Relaxed structures: InAs0.5P0.5/In0.3125Al0.6875As0.9375P0.0625 on InP(001)

Each layer is strained to the substrate's lattice, and an alloy is one quasirandom cell.

A superlattice of the two layers (Al15As36In33P12), relaxed in r2SCAN:
96
Lattice="8.3226 0 0 0 8.3226 0 0 0 35.2933" pbc="T T T"
In 4.16 4.183 0.744
In 4.191 8.301 0.659
In 8.304 0.007 0.772
In 0.019 4.157 0.815
As 6.211 0 2.31
P 2.11 4.181 2.253
As 6.226 4.161 2.33
As 2.119 8.307 2.255
In 2.103 2.13 3.754
In 2.124 6.196 3.806
In 6.227 2.075 3.87
In 6.199 6.246 3.885
As 0.037 2.097 5.359
As 4.128 2.096 5.391
As 0.024 6.228 5.364
P 4.136 6.224 5.36
In 0.056 0.002 6.906
In 4.155 4.214 6.912
In 4.109 8.267 6.861
In 0.005 4.162 6.956
P 2.097 4.177 8.405
P 6.225 4.179 8.397
P 2.098 8.307 8.404
As 6.228 8.31 8.391
In 2.129 2.079 9.844
In 6.189 2.126 9.891
In 2.087 6.243 9.888
In 6.235 6.201 9.935
As 0.015 2.094 11.376
P 4.141 2.087 11.393
P 0.017 6.228 11.361
P 4.142 6.238 11.388
In 0.056 4.215 12.899
In 4.102 4.166 12.864
In 0.005 8.268 12.858
In 4.151 8.322 12.857
P 2.088 4.183 14.415
As 6.231 4.191 14.368
As 2.069 8.307 14.443
As 6.247 8.294 14.416
In 2.044 2.14 15.922
In 6.273 2.103 15.903
In 2.103 6.188 15.977
In 6.211 6.218 15.998
As 4.173 2.087 17.415
As 8.301 2.192 17.541
P 4.155 6.231 17.472
As 8.32 6.13 17.552
In 4.182 8.301 18.934
In 8.296 0.001 18.986
In 4.19 4.179 18.959
Al 8.292 4.16 19.011
As 1.999 4.081 20.393
As 2.097 0.077 20.475
As 6.319 4.178 20.512
As 6.219 8.304 20.578
Al 2.079 2.097 21.825
Al 6.241 2.091 21.861
In 2.105 6.22 21.905
Al 6.206 6.229 21.925
As 0.019 2.079 23.196
As 4.141 2.094 23.197
P 4.254 6.234 23.317
As 8.225 6.242 23.332
Al 0.006 0.032 24.593
Al 0.006 4.129 24.588
Al 4.16 4.178 24.56
Al 4.16 8.309 24.564
As 6.247 0.102 25.896
As 6.238 4.057 25.873
As 2.087 4.169 25.938
As 2.076 8.315 25.961
Al 2.07 2.094 27.311
Al 6.251 2.094 27.316
Al 2.063 6.228 27.333
In 6.264 6.227 27.333
As 4.169 2.08 28.606
As 8.312 2.175 28.692
As 4.062 6.245 28.733
As 0.103 6.146 28.815
In 4.171 0.044 30.232
In 8.314 0.031 30.229
Al 0 4.129 30.218
In 4.165 4.119 30.227
As 1.981 4.042 31.663
As 6.341 4.163 31.711
As 2.082 0.111 31.766
As 6.241 8.316 31.828
Al 2.057 2.103 33.144
Al 6.267 2.109 33.108
In 2.104 6.212 33.129
Al 6.218 6.209 33.137
As 4.169 2.117 34.423
As 8.317 2.096 34.492
P 4.265 6.208 34.493
As 8.222 6.228 34.542
